Relaxed structures: Fm-3m Pt(100) on P-3m1 Zr5Te6(10-11)

19 cells of Pt(100) on 1 of Zr5Te6(10-11), with [035] along [1-210]; the film is strained by +2.9% and −3.3% in the plane and +0.1% along its normal. The learned potential PET-MAD placed the film on the substrate, for up to three pairs of terminations. DFT then relaxed up to 6 Å on each side of the interface, with the rest of the substrate held and the rest of the film rigid, and the same atoms of each slab alone.

The interface (Pt114Te36Zr30), relaxed in r2SCAN+rVV10:
180
Lattice="11.7704 0 0 5.8852 12.4363 0 0 0 38.4" pbc="T T F"
Te 4.185 8.753 7.638
Te 11.543 3.152 7.98
Te 3.832 3.255 8.006
Zr 4.111 6.024 8.432
Zr 1.83 1.603 9.224
Zr 9.852 1.414 9.396
Te 9.812 11.825 9.446
Te 5.936 11.714 9.487
Te 13.706 11.711 9.549
Te 9.726 6.208 9.748
Te 13.442 6.123 9.751
Zr 14.302 8.924 10.045
Zr 5.75 8.875 10.156
Te 6.046 5.898 10.335
Zr 9.555 9.119 10.294
Zr 3.522 4.116 10.844
Zr 11.678 4.05 10.945
Zr 8.315 4.049 10.969
Te 5.922 2.256 11.347
Zr 7.941 11.446 11.676
Zr 15.715 11.365 11.671
Zr 11.676 11.828 11.832
Te 11.864 8.867 11.888
Te 1.906 2.028 11.965
Te 9.916 1.962 12.089
Te 7.728 8.605 12.349
Te 4.053 8.533 12.393
Zr 10.038 6.598 12.608
Zr 13.53 6.571 12.617
Te 3.958 4.952 13.645
Te 7.813 4.952 13.645
Zr 4.279 2.041 13.822
Zr 7.492 2.041 13.822
Te 11.77 4.684 13.838
Te 13.716 11.572 13.837
Te 5.885 11.834 13.806
Te 9.789 11.618 13.993
Zr 15.831 9.933 15.019
Zr 7.587 9.827 15.055
Te 13.696 7.801 15.359
Te 9.827 7.922 15.466
Zr 5.855 4.809 15.733
Te 9.856 2.187 15.802
Zr 9.672 5.12 15.843
Zr 13.975 4.924 15.872
Te 5.789 7.825 16.174
Te 2.249 1.945 16.254
Te 5.848 2.034 16.283
Zr 11.691 0.017 16.532
Zr 8.107 0.08 16.517
Te 11.675 10.904 17.007
Te 15.734 10.649 17.744
Te 11.828 5.027 17.752
Te 7.83 10.786 17.775
Te 7.714 5.155 17.888
Te 4.08 5.189 18.09
Zr 4.25 0.267 18.808
Te 12.684 8.001 18.923
Zr 6.998 7.779 19.039
Zr 10.149 9.359 19.032
Te 11.444 1.226 19.104
Zr 2.124 3.216 19.102
Zr 15.55 8.103 19.106
Te 7.934 1.402 19.207
Zr 9.757 3.742 19.26
Zr 13.327 10.97 19.543
Pt 8.683 11.337 20.603
Pt 4.328 4.081 20.661
Pt 6.006 0.794 20.804
Pt 3.386 1.552 20.831
Pt 7.94 5.946 20.801
Pt 5.214 6.604 20.779
Pt 5.736 9.269 20.78
Pt 7.091 3.407 20.964
Pt 8.45 8.644 20.955
Pt 11.262 10.637 21.036
Pt 9.297 0.065 21.118
Pt 13.291 4.747 21.081
Pt 14.086 7.252 21.127
Pt 11.063 7.914 21.131
Pt 6.117 11.866 21.079
Pt 12.584 2.152 21.229
Pt 10.579 5.298 21.18
Pt 14.876 9.813 21.209
Pt 9.841 2.698 21.553
Pt 5.257 2.451 22.892
Pt 5.988 5.009 22.904
Pt 13.303 11.577 22.881
Pt 2.023 0.409 23.034
Pt 3.326 5.639 23.006
Pt 6.678 7.605 22.959
Pt 12.831 8.972 22.997
Pt 7.285 10.242 22.957
Pt 10.545 12.27 23.019
Pt 7.951 1.729 23.095
Pt 2.624 3.073 23.062
Pt 12.263 6.344 23.135
Pt 9.394 6.985 23.068
Pt 3.993 8.209 23.114
Pt 9.979 9.614 23.145
Pt 16.307 10.883 23.138
Pt 11.015 1.022 23.235
Pt 11.648 3.731 23.237
Pt 8.659 4.415 23.153
Pt 9.169 0.104 25.012
Pt 6.401 0.758 25.009
Pt 3.695 1.426 25.025
Pt 9.833 2.713 25.048
Pt 7.006 3.386 25.034
Pt 4.314 4.028 25.001
Pt 10.47 5.349 25.049
Pt 7.672 6.014 25.024
Pt 4.966 6.609 25.03
Pt 13.95 7.32 25.026
Pt 11.132 7.969 25.036
Pt 8.297 8.623 25.029
Pt 5.569 9.239 25.033
Pt 14.511 9.936 24.979
Pt 11.772 10.586 24.998
Pt 8.961 11.239 25.033
Pt 12.716 2.055 25.077
Pt 13.335 4.702 25.073
Pt 6.205 11.847 25.065
Pt 1.98 0.43 26.98
Pt 10.963 1.085 26.98
Pt 8.175 1.739 26.98
Pt 5.388 2.394 26.98
Pt 2.6 3.048 26.98
Pt 11.582 3.703 26.98
Pt 8.795 4.357 26.98
Pt 6.007 5.012 26.98
Pt 3.219 5.666 26.98
Pt 12.202 6.321 26.98
Pt 9.414 6.975 26.98
Pt 6.627 7.63 26.98
Pt 15.609 8.284 26.98
Pt 12.822 8.939 26.98
Pt 10.034 9.594 26.98
Pt 7.246 10.248 26.98
Pt 16.229 10.903 26.98
Pt 13.441 11.557 26.98
Pt 10.653 12.212 26.98
Pt 9.261 0.103 28.941
Pt 6.473 0.758 28.941
Pt 3.685 1.412 28.941
Pt 12.668 2.067 28.941
Pt 9.88 2.721 28.941
Pt 7.093 3.376 28.941
Pt 4.305 4.03 28.941
Pt 13.288 4.685 28.941
Pt 10.5 5.34 28.941
Pt 7.712 5.994 28.941
Pt 4.924 6.649 28.941
Pt 13.907 7.303 28.941
Pt 11.119 7.958 28.941
Pt 8.332 8.612 28.941
Pt 5.544 9.267 28.941
Pt 14.527 9.921 28.941
Pt 11.739 10.576 28.941
Pt 8.951 11.23 28.941
Pt 6.163 11.885 28.941
Pt 1.982 0.429 30.857
Pt 10.964 1.083 30.857
Pt 8.177 1.738 30.857
Pt 5.389 2.392 30.857
Pt 2.601 3.047 30.857
Pt 11.584 3.701 30.857
Pt 8.796 4.356 30.857
Pt 6.009 5.01 30.857
Pt 3.221 5.665 30.857
Pt 12.203 6.319 30.857
Pt 9.416 6.974 30.857
Pt 6.628 7.628 30.857
Pt 15.611 8.283 30.857
Pt 12.823 8.938 30.857
Pt 10.035 9.592 30.857
Pt 7.247 10.247 30.857
Pt 16.23 10.901 30.857
Pt 13.443 11.556 30.857
Pt 10.655 12.21 30.857

The strained slab of Fm-3m Pt(100) alone (Pt114), relaxed in r2SCAN+rVV10:
114
Lattice="11.7704 0 0 5.8852 12.4363 0 0 0 23.04" pbc="T T F"
Pt 9.334 0.076 6.685
Pt 6.545 0.731 6.686
Pt 3.758 1.385 6.686
Pt 0.972 2.04 6.686
Pt 9.953 2.694 6.685
Pt 7.164 3.349 6.686
Pt 4.378 4.003 6.686
Pt 13.362 4.658 6.686
Pt 10.572 5.313 6.686
Pt 7.783 5.967 6.686
Pt 4.997 6.622 6.686
Pt 13.98 7.276 6.686
Pt 11.191 7.931 6.686
Pt 8.402 8.586 6.686
Pt 5.617 9.24 6.685
Pt 14.599 9.894 6.685
Pt 11.812 10.549 6.686
Pt 9.023 11.204 6.686
Pt 6.238 11.858 6.686
Pt 2.055 0.403 8.6
Pt 11.037 1.058 8.599
Pt 8.249 1.712 8.599
Pt 5.462 2.367 8.6
Pt 2.674 3.022 8.6
Pt 11.657 3.676 8.598
Pt 8.868 4.331 8.599
Pt 6.081 4.985 8.6
Pt 3.293 5.64 8.6
Pt 12.276 6.294 8.598
Pt 9.488 6.949 8.599
Pt 6.7 7.603 8.6
Pt 3.913 8.258 8.599
Pt 12.895 8.912 8.599
Pt 10.107 9.567 8.599
Pt 7.32 10.222 8.6
Pt 16.303 10.876 8.599
Pt 13.515 11.53 8.599
Pt 10.727 12.185 8.599
Pt 9.334 0.076 10.544
Pt 6.546 0.73 10.545
Pt 3.758 1.385 10.545
Pt 0.97 2.039 10.545
Pt 9.953 2.694 10.544
Pt 7.165 3.348 10.545
Pt 4.377 4.003 10.545
Pt 13.36 4.658 10.544
Pt 10.572 5.312 10.544
Pt 7.785 5.966 10.545
Pt 4.997 6.621 10.545
Pt 13.979 7.276 10.544
Pt 11.192 7.93 10.544
Pt 8.404 8.585 10.545
Pt 5.616 9.239 10.545
Pt 14.599 9.894 10.545
Pt 11.811 10.548 10.544
Pt 9.024 11.203 10.545
Pt 6.236 11.858 10.545
Pt 2.055 0.403 12.498
Pt 11.037 1.057 12.498
Pt 8.25 1.712 12.498
Pt 5.462 2.366 12.498
Pt 2.674 3.021 12.498
Pt 11.657 3.675 12.498
Pt 8.869 4.33 12.498
Pt 6.082 4.984 12.498
Pt 3.294 5.639 12.498
Pt 12.277 6.293 12.498
Pt 9.489 6.948 12.498
Pt 6.701 7.603 12.498
Pt 3.913 8.257 12.498
Pt 12.896 8.912 12.498
Pt 10.108 9.566 12.498
Pt 7.321 10.221 12.498
Pt 16.303 10.875 12.498
Pt 13.515 11.53 12.498
Pt 10.728 12.184 12.498
Pt 9.335 0.076 14.46
Pt 6.548 0.731 14.46
Pt 3.76 1.385 14.46
Pt 0.972 2.04 14.46
Pt 9.955 2.694 14.46
Pt 7.167 3.349 14.46
Pt 4.379 4.003 14.46
Pt 13.362 4.658 14.46
Pt 10.574 5.312 14.46
Pt 7.787 5.967 14.46
Pt 4.999 6.621 14.46
Pt 13.982 7.276 14.46
Pt 11.194 7.93 14.46
Pt 8.406 8.585 14.46
Pt 5.618 9.24 14.46
Pt 14.601 9.894 14.46
Pt 11.813 10.549 14.46
Pt 9.026 11.203 14.46
Pt 6.238 11.858 14.46
Pt 2.056 0.401 16.376
Pt 11.039 1.056 16.376
Pt 8.251 1.71 16.376
Pt 5.464 2.365 16.376
Pt 2.676 3.019 16.376
Pt 11.659 3.674 16.376
Pt 8.871 4.329 16.376
Pt 6.083 4.983 16.376
Pt 3.295 5.638 16.376
Pt 12.278 6.292 16.376
Pt 9.49 6.947 16.376
Pt 6.703 7.601 16.376
Pt 3.915 8.256 16.376
Pt 12.898 8.91 16.376
Pt 10.11 9.565 16.376
Pt 7.322 10.219 16.376
Pt 16.305 10.874 16.376
Pt 13.517 11.528 16.376
Pt 10.729 12.183 16.376
